Relaxed structures from a DFT study of Mo(CO)6 adsorbed on bare TiN(100)

They can include metastable forms and reference structures, such as a clean host or a free molecule. Learned potentials proposed many of the starting structures, and made any amorphous part.

A slab (C6MoN52O6Ti52), relaxed in r2SCAN+rVV10 with the first 52 atoms held:
117
Lattice="10.77 0 0 0 10.77 0 0 0 27" pbc="T T F"
N 0 0 5
Ti 2.071 0.414 5
N 4.142 0.828 5
Ti 6.213 1.243 5
N 8.285 1.657 5
Ti 10.356 2.071 5
N 1.657 2.485 5
Ti 3.728 2.9 5
N 5.799 3.314 5
Ti 7.87 3.728 5
N 9.941 4.142 5
Ti 1.243 4.557 5
N 3.314 4.971 5
Ti 5.385 5.385 5
N 7.456 5.799 5
Ti 9.527 6.213 5
N 0.828 6.628 5
Ti 2.9 7.042 5
N 4.971 7.456 5
Ti 7.042 7.87 5
N 9.113 8.285 5
Ti 0.414 8.699 5
N 2.485 9.113 5
Ti 4.557 9.527 5
N 6.628 9.941 5
Ti 8.699 10.356 5
Ti 0 0 7.112
N 2.071 0.414 7.112
Ti 4.142 0.828 7.112
N 6.213 1.243 7.112
Ti 8.285 1.657 7.112
N 10.356 2.071 7.112
Ti 1.657 2.485 7.112
N 3.728 2.9 7.112
Ti 5.799 3.314 7.112
N 7.87 3.728 7.112
Ti 9.941 4.142 7.112
N 1.243 4.557 7.112
Ti 3.314 4.971 7.112
N 5.385 5.385 7.112
Ti 7.456 5.799 7.112
N 9.527 6.213 7.112
Ti 0.828 6.628 7.112
N 2.9 7.042 7.112
Ti 4.971 7.456 7.112
N 7.042 7.87 7.112
Ti 9.113 8.285 7.112
N 0.414 8.699 7.112
Ti 2.485 9.113 7.112
N 4.557 9.527 7.112
Ti 6.628 9.941 7.112
N 8.699 10.356 7.112
N 10.767 0.004 9.236
Ti 2.069 0.415 9.218
N 4.142 0.827 9.236
Ti 6.208 1.254 9.222
N 8.28 1.658 9.236
Ti 10.349 2.085 9.222
N 1.655 2.487 9.237
Ti 3.73 2.904 9.217
Ti 7.857 3.756 9.239
N 9.934 4.146 9.247
Ti 1.22 4.554 9.222
N 3.315 4.973 9.24
Ti 5.413 5.388 9.244
Ti 9.493 6.213 9.236
N 0.827 6.628 9.236
Ti 2.919 7.045 9.217
N 4.977 7.453 9.239
Ti 7.046 7.843 9.245
Ti 0.41 8.698 9.221
N 2.485 9.112 9.234
Ti 4.56 9.517 9.221
N 6.63 9.937 9.241
Ti 8.701 10.343 9.217
N 5.796 3.317 9.253
N 7.457 5.798 9.28
N 9.11 8.283 9.253
Ti 0 0.008 11.226
Ti 4.139 0.821 11.225
Ti 8.277 1.652 11.222
Ti 1.662 2.486 11.229
Ti 3.301 4.975 11.224
Ti 0.829 6.631 11.22
Ti 2.483 9.112 11.223
Ti 6.624 9.947 11.226
Ti 5.767 3.294 11.289
N 7.843 3.66 11.287
Ti 9.979 4.116 11.331
N 9.58 6.265 11.284
N 2.891 7.044 11.348
Ti 4.962 7.465 11.284
Ti 9.118 8.314 11.288
N 2.069 0.414 11.372
N 6.206 1.231 11.366
N 10.357 2.064 11.371
N 3.712 2.895 11.364
N 1.248 4.557 11.372
N 5.363 5.374 11.351
N 7.043 7.89 11.355
N 0.425 8.709 11.366
N 4.55 9.54 11.354
N 8.698 10.364 11.365
Ti 7.496 5.772 11.49
C 8.507 5.097 13.236
O 9.532 4.422 13.371
O 4.888 7.503 13.541
O 5.761 3.383 13.725
O 9.024 8.26 13.767
C 5.792 6.895 13.983
C 6.254 4.249 14.332
C 8.413 7.468 14.367
Mo 7.237 5.912 14.889
C 8.663 4.899 16.042
C 6.363 6.45 16.648
O 9.43 4.332 16.661
O 5.873 6.737 17.642

A slab (C6MoN52O6Ti52), relaxed in r2SCAN+rVV10 with the first 52 atoms held:
117
Lattice="10.77 0 0 0 10.77 0 0 0 27" pbc="T T F"
N 0 0 5
Ti 2.071 0.414 5
N 4.142 0.828 5
Ti 6.213 1.243 5
N 8.285 1.657 5
Ti 10.356 2.071 5
N 1.657 2.485 5
Ti 3.728 2.9 5
N 5.799 3.314 5
Ti 7.87 3.728 5
N 9.941 4.142 5
Ti 1.243 4.557 5
N 3.314 4.971 5
Ti 5.385 5.385 5
N 7.456 5.799 5
Ti 9.527 6.213 5
N 0.828 6.628 5
Ti 2.9 7.042 5
N 4.971 7.456 5
Ti 7.042 7.87 5
N 9.113 8.285 5
Ti 0.414 8.699 5
N 2.485 9.113 5
Ti 4.557 9.527 5
N 6.628 9.941 5
Ti 8.699 10.356 5
Ti 0 0 7.112
N 2.071 0.414 7.112
Ti 4.142 0.828 7.112
N 6.213 1.243 7.112
Ti 8.285 1.657 7.112
N 10.356 2.071 7.112
Ti 1.657 2.485 7.112
N 3.728 2.9 7.112
Ti 5.799 3.314 7.112
N 7.87 3.728 7.112
Ti 9.941 4.142 7.112
N 1.243 4.557 7.112
Ti 3.314 4.971 7.112
N 5.385 5.385 7.112
Ti 7.456 5.799 7.112
N 9.527 6.213 7.112
Ti 0.828 6.628 7.112
N 2.9 7.042 7.112
Ti 4.971 7.456 7.112
N 7.042 7.87 7.112
Ti 9.113 8.285 7.112
N 0.414 8.699 7.112
Ti 2.485 9.113 7.112
N 4.557 9.527 7.112
Ti 6.628 9.941 7.112
N 8.699 10.356 7.112
Ti 2.042 0.411 9.244
N 4.141 0.826 9.24
Ti 6.236 1.245 9.222
N 8.292 1.652 9.247
Ti 10.369 2.042 9.239
Ti 3.726 2.895 9.217
N 5.801 3.312 9.237
Ti 7.877 3.714 9.222
N 9.946 4.141 9.236
Ti 1.248 4.545 9.221
N 3.314 4.972 9.236
Ti 5.387 5.384 9.218
N 7.459 5.795 9.235
Ti 9.524 6.226 9.216
N 0.826 6.632 9.241
Ti 2.896 7.052 9.221
N 4.971 7.457 9.234
Ti 7.046 7.871 9.221
Ti 0.409 8.726 9.245
N 2.479 9.116 9.238
Ti 4.537 9.524 9.217
N 6.629 9.941 9.236
Ti 8.733 10.355 9.237
N 10.769 0.001 9.28
N 1.66 2.482 9.253
N 9.116 8.286 9.253
Ti 4.154 0.824 11.224
Ti 5.794 3.313 11.229
Ti 9.949 4.147 11.222
Ti 3.317 4.978 11.225
Ti 7.455 5.79 11.226
Ti 0.832 6.621 11.226
Ti 4.973 7.456 11.223
Ti 6.627 9.938 11.22
Ti 8.248 1.684 11.331
N 10.384 2.14 11.286
Ti 1.688 2.504 11.288
Ti 9.107 8.253 11.288
Ti 2.494 9.104 11.283
N 4.565 9.525 11.347
N 8.645 10.303 11.284
N 2.092 0.425 11.351
N 6.208 1.242 11.372
N 3.743 2.904 11.365
N 7.869 3.735 11.371
N 1.25 4.568 11.367
N 5.387 5.385 11.372
N 9.528 6.204 11.364
N 2.906 7.029 11.353
N 7.03 7.86 11.365
N 0.413 8.678 11.353
Ti 10.729 0.026 11.492
C 9.715 0.7 13.232
O 8.691 1.376 13.37
O 2.569 9.058 13.536
O 1.686 2.41 13.736
O 9.196 8.295 13.748
C 1.661 9.667 13.969
C 1.191 1.541 14.337
C 9.81 9.087 14.346
Mo 0.211 10.638 14.879
C 9.532 0.844 16.037
C 1.093 10.054 16.619
O 8.739 1.382 16.651
O 1.593 9.724 17.594

A slab (C6MoN52O6Ti52), relaxed in r2SCAN+rVV10 with the first 52 atoms held:
117
Lattice="10.77 0 0 0 10.77 0 0 0 27" pbc="T T F"
N 0 0 5
Ti 2.071 0.414 5
N 4.142 0.828 5
Ti 6.213 1.243 5
N 8.285 1.657 5
Ti 10.356 2.071 5
N 1.657 2.485 5
Ti 3.728 2.9 5
N 5.799 3.314 5
Ti 7.87 3.728 5
N 9.941 4.142 5
Ti 1.243 4.557 5
N 3.314 4.971 5
Ti 5.385 5.385 5
N 7.456 5.799 5
Ti 9.527 6.213 5
N 0.828 6.628 5
Ti 2.9 7.042 5
N 4.971 7.456 5
Ti 7.042 7.87 5
N 9.113 8.285 5
Ti 0.414 8.699 5
N 2.485 9.113 5
Ti 4.557 9.527 5
N 6.628 9.941 5
Ti 8.699 10.356 5
Ti 0 0 7.112
N 2.071 0.414 7.112
Ti 4.142 0.828 7.112
N 6.213 1.243 7.112
Ti 8.285 1.657 7.112
N 10.356 2.071 7.112
Ti 1.657 2.485 7.112
N 3.728 2.9 7.112
Ti 5.799 3.314 7.112
N 7.87 3.728 7.112
Ti 9.941 4.142 7.112
N 1.243 4.557 7.112
Ti 3.314 4.971 7.112
N 5.385 5.385 7.112
Ti 7.456 5.799 7.112
N 9.527 6.213 7.112
Ti 0.828 6.628 7.112
N 2.9 7.042 7.112
Ti 4.971 7.456 7.112
N 7.042 7.87 7.112
Ti 9.113 8.285 7.112
N 0.414 8.699 7.112
Ti 2.485 9.113 7.112
N 4.557 9.527 7.112
Ti 6.628 9.941 7.112
N 8.699 10.356 7.112
Ti 2.052 0.407 9.229
N 4.137 0.831 9.235
Ti 6.213 1.253 9.214
N 8.284 1.658 9.238
Ti 10.349 2.078 9.214
N 1.657 2.49 9.239
Ti 3.735 2.909 9.218
N 5.799 3.313 9.234
Ti 7.868 3.728 9.219
N 9.941 4.14 9.241
Ti 1.245 4.569 9.234
N 3.311 4.969 9.24
Ti 5.374 5.37 9.215
N 7.455 5.797 9.23
Ti 9.54 6.211 9.222
N 0.828 6.628 9.244
Ti 2.887 7.033 9.224
N 4.973 7.454 9.23
Ti 7.05 7.867 9.219
N 9.11 8.284 9.238
N 2.491 9.11 9.239
Ti 4.551 9.53 9.22
N 6.631 9.943 9.235
Ti 8.724 10.361 9.229
N 0.001 0.006 9.282
Ti 0.414 8.695 9.265
Ti 4.141 0.84 11.225
Ti 8.26 1.654 11.231
Ti 1.675 2.516 11.231
Ti 5.797 3.314 11.231
Ti 7.449 5.781 11.217
Ti 4.999 7.449 11.218
Ti 9.005 8.255 11.242
Ti 2.604 9.108 11.241
Ti 6.609 9.95 11.226
Ti 9.922 4.127 11.281
Ti 3.336 4.979 11.284
N 9.507 6.22 11.317
Ti 0.841 6.509 11.274
N 2.916 7.053 11.317
Ti 10.755 0.153 11.367
N 2.087 0.417 11.351
N 6.212 1.249 11.374
N 10.348 2.081 11.399
N 3.738 2.894 11.37
N 7.852 3.729 11.364
N 1.253 4.534 11.364
N 5.392 5.383 11.365
N 7.038 7.867 11.383
N 0.427 8.65 11.397
N 4.564 9.531 11.386
N 8.685 10.355 11.351
C 0.39 8.792 12.777
O 0.151 10.013 13.186
O 9.964 4.527 13.646
O 3.138 5.313 13.645
C 10.461 5.561 13.881
C 2.282 6.078 13.879
Mo 0.716 7.182 14.435
C 9.721 8.122 15.045
C 1.99 8.729 15.032
O 8.719 8.575 15.345
O 2.743 9.533 15.324
C 0.901 6.299 16.232
O 1.005 5.813 17.265

A slab (C6MoN52O6Ti52), relaxed in rev-vdW-DF2 with the first 52 atoms held:
117
Lattice="10.7851 0 0 0 10.7851 0 0 0 27.0378" pbc="T T F"
N 0 0 5.007
Ti 2.074 0.415 5.007
N 4.148 0.829 5.007
Ti 6.222 1.245 5.007
N 8.297 1.659 5.007
Ti 10.37 2.074 5.007
N 1.659 2.489 5.007
Ti 3.733 2.904 5.007
N 5.807 3.319 5.007
Ti 7.881 3.733 5.007
N 9.955 4.148 5.007
Ti 1.245 4.563 5.007
N 3.319 4.978 5.007
Ti 5.393 5.393 5.007
N 7.466 5.807 5.007
Ti 9.54 6.222 5.007
N 0.829 6.637 5.007
Ti 2.904 7.052 5.007
N 4.978 7.466 5.007
Ti 7.052 7.881 5.007
N 9.126 8.297 5.007
Ti 0.415 8.711 5.007
N 2.489 9.126 5.007
Ti 4.563 9.54 5.007
N 6.637 9.955 5.007
Ti 8.711 10.37 5.007
Ti 0 0 7.122
N 2.074 0.415 7.122
Ti 4.148 0.829 7.122
N 6.222 1.245 7.122
Ti 8.297 1.659 7.122
N 10.37 2.074 7.122
Ti 1.659 2.489 7.122
N 3.733 2.904 7.122
Ti 5.807 3.319 7.122
N 7.881 3.733 7.122
Ti 9.955 4.148 7.122
N 1.245 4.563 7.122
Ti 3.319 4.978 7.122
N 5.393 5.393 7.122
Ti 7.466 5.807 7.122
N 9.54 6.222 7.122
Ti 0.829 6.637 7.122
N 2.904 7.052 7.122
Ti 4.978 7.466 7.122
N 7.052 7.881 7.122
Ti 9.126 8.297 7.122
N 0.415 8.711 7.122
Ti 2.489 9.126 7.122
N 4.563 9.54 7.122
Ti 6.637 9.955 7.122
N 8.711 10.37 7.122
Ti 6.244 1.247 9.231
Ti 3.731 2.9 9.226
Ti 7.888 3.718 9.232
N 9.96 4.146 9.249
Ti 1.249 4.554 9.229
N 3.319 4.98 9.249
Ti 5.395 5.392 9.226
N 7.469 5.803 9.248
Ti 9.538 6.233 9.225
Ti 2.9 7.064 9.23
N 4.978 7.468 9.247
Ti 7.056 7.882 9.229
N 2.483 9.129 9.25
Ti 4.544 9.538 9.227
N 6.638 9.955 9.249
Ti 8.744 10.372 9.248
N -0.001 0.002 9.294
Ti 2.047 0.411 9.253
N 4.147 0.828 9.252
N 8.304 1.655 9.256
Ti 10.382 2.046 9.251
N 1.662 2.486 9.264
N 5.809 3.317 9.251
N 0.828 6.642 9.253
N 9.128 8.298 9.265
Ti 0.411 8.737 9.255
Ti 4.159 0.826 11.237
Ti 5.803 3.319 11.243
Ti 9.962 4.152 11.236
Ti 3.323 4.986 11.239
Ti 7.466 5.8 11.24
Ti 0.833 6.632 11.239
Ti 4.981 7.466 11.237
Ti 6.637 9.952 11.234
Ti 8.262 1.683 11.337
N 10.399 2.141 11.31
Ti 1.691 2.509 11.296
Ti 9.12 8.267 11.293
Ti 2.498 9.117 11.295
N 8.661 10.319 11.307
N 2.095 0.427 11.369
N 6.217 1.244 11.384
N 3.749 2.909 11.378
N 7.88 3.741 11.385
N 1.252 4.575 11.38
N 5.395 5.393 11.386
N 9.541 6.214 11.379
N 2.91 7.04 11.369
N 7.042 7.872 11.38
N 0.412 8.692 11.374
N 4.571 9.539 11.363
Ti 10.747 0.026 11.491
C 9.72 0.711 13.268
O 8.691 1.385 13.402
O 2.58 9.076 13.574
O 1.719 2.447 13.785
O 9.21 8.292 13.852
C 1.668 9.693 14.005
C 1.212 1.569 14.376
C 9.828 9.106 14.426
Mo 0.216 10.685 14.912
C 9.586 0.9 16.086
O 8.822 1.457 16.734
C 1.105 10.153 16.669
O 1.604 9.868 17.668

A slab (C6MoN52O6Ti52), relaxed in vdW-DF2 with the first 52 atoms held:
117
Lattice="11.0371 0 0 0 11.0371 0 0 0 27.6696" pbc="T T F"
N 0 0 5.124
Ti 2.122 0.424 5.124
N 4.245 0.849 5.124
Ti 6.367 1.274 5.124
N 8.491 1.698 5.124
Ti 10.613 2.122 5.124
N 1.698 2.547 5.124
Ti 3.821 2.972 5.124
N 5.943 3.396 5.124
Ti 8.065 3.821 5.124
N 10.188 4.245 5.124
Ti 1.274 4.67 5.124
N 3.396 5.094 5.124
Ti 5.519 5.519 5.124
N 7.641 5.943 5.124
Ti 9.763 6.367 5.124
N 0.849 6.792 5.124
Ti 2.972 7.217 5.124
N 5.094 7.641 5.124
Ti 7.217 8.065 5.124
N 9.339 8.491 5.124
Ti 0.424 8.915 5.124
N 2.547 9.339 5.124
Ti 4.67 9.763 5.124
N 6.792 10.188 5.124
Ti 8.915 10.613 5.124
Ti 0 0 7.288
N 2.122 0.424 7.288
Ti 4.245 0.849 7.288
N 6.367 1.274 7.288
Ti 8.491 1.698 7.288
N 10.613 2.122 7.288
Ti 1.698 2.547 7.288
N 3.821 2.972 7.288
Ti 5.943 3.396 7.288
N 8.065 3.821 7.288
Ti 10.188 4.245 7.288
N 1.274 4.67 7.288
Ti 3.396 5.094 7.288
N 5.519 5.519 7.288
Ti 7.641 5.943 7.288
N 9.763 6.367 7.288
Ti 0.849 6.792 7.288
N 2.972 7.217 7.288
Ti 5.094 7.641 7.288
N 7.217 8.065 7.288
Ti 9.339 8.491 7.288
N 0.424 8.915 7.288
Ti 2.547 9.339 7.288
N 4.67 9.763 7.288
Ti 6.792 10.188 7.288
N 8.915 10.613 7.288
Ti 3.828 2.967 9.437
Ti 1.279 4.667 9.439
Ti 5.518 5.518 9.443
Ti 9.759 6.383 9.441
Ti 7.222 8.067 9.448
Ti 4.645 9.76 9.448
N 11.035 0 9.506
Ti 2.088 0.405 9.474
N 4.244 0.845 9.482
Ti 6.398 1.275 9.454
N 8.495 1.693 9.491
Ti 10.61 2.083 9.468
N 1.701 2.542 9.484
N 5.944 3.393 9.478
Ti 8.069 3.801 9.45
N 10.192 4.244 9.474
N 3.396 5.096 9.475
N 7.643 5.938 9.475
N 0.846 6.798 9.48
Ti 2.967 7.234 9.453
N 5.095 7.642 9.475
N 9.341 8.49 9.488
Ti 0.419 8.945 9.485
N 2.541 9.34 9.48
N 6.793 10.188 9.478
Ti 8.956 10.614 9.484
Ti 4.253 0.845 11.51
Ti 1.725 2.563 11.518
Ti 5.926 3.396 11.515
Ti 10.204 4.251 11.499
Ti 3.395 5.101 11.509
Ti 7.64 5.924 11.507
Ti 0.85 6.786 11.508
Ti 5.103 7.638 11.508
Ti 6.793 10.185 11.504
N 2.134 0.442 11.646
Ti 8.444 1.745 11.637
N 10.646 2.19 11.55
N 3.828 2.975 11.64
N 1.281 4.674 11.639
N 5.518 5.517 11.64
N 9.764 6.354 11.628
N 2.977 7.202 11.628
N 7.203 8.051 11.632
Ti 9.322 8.445 11.573
N 0.422 8.894 11.63
Ti 2.565 9.328 11.584
N 4.677 9.761 11.624
N 8.864 10.558 11.56
N 6.364 1.272 11.654
N 8.064 3.824 11.65
Ti 11.016 0.018 11.767
C 10.041 0.655 13.65
O 9.032 1.375 13.717
O 2.566 9.311 13.926
O 9.375 8.375 14.069
C 1.644 9.83 14.461
C 9.982 9.135 14.733
O 1.73 2.407 14.989
C 1.165 1.442 15.3
Mo 0.093 10.68 15.425
C 9.509 0.512 16.532
O 8.629 0.968 17.109
C 0.794 9.888 17.221
O 1.155 9.441 18.222
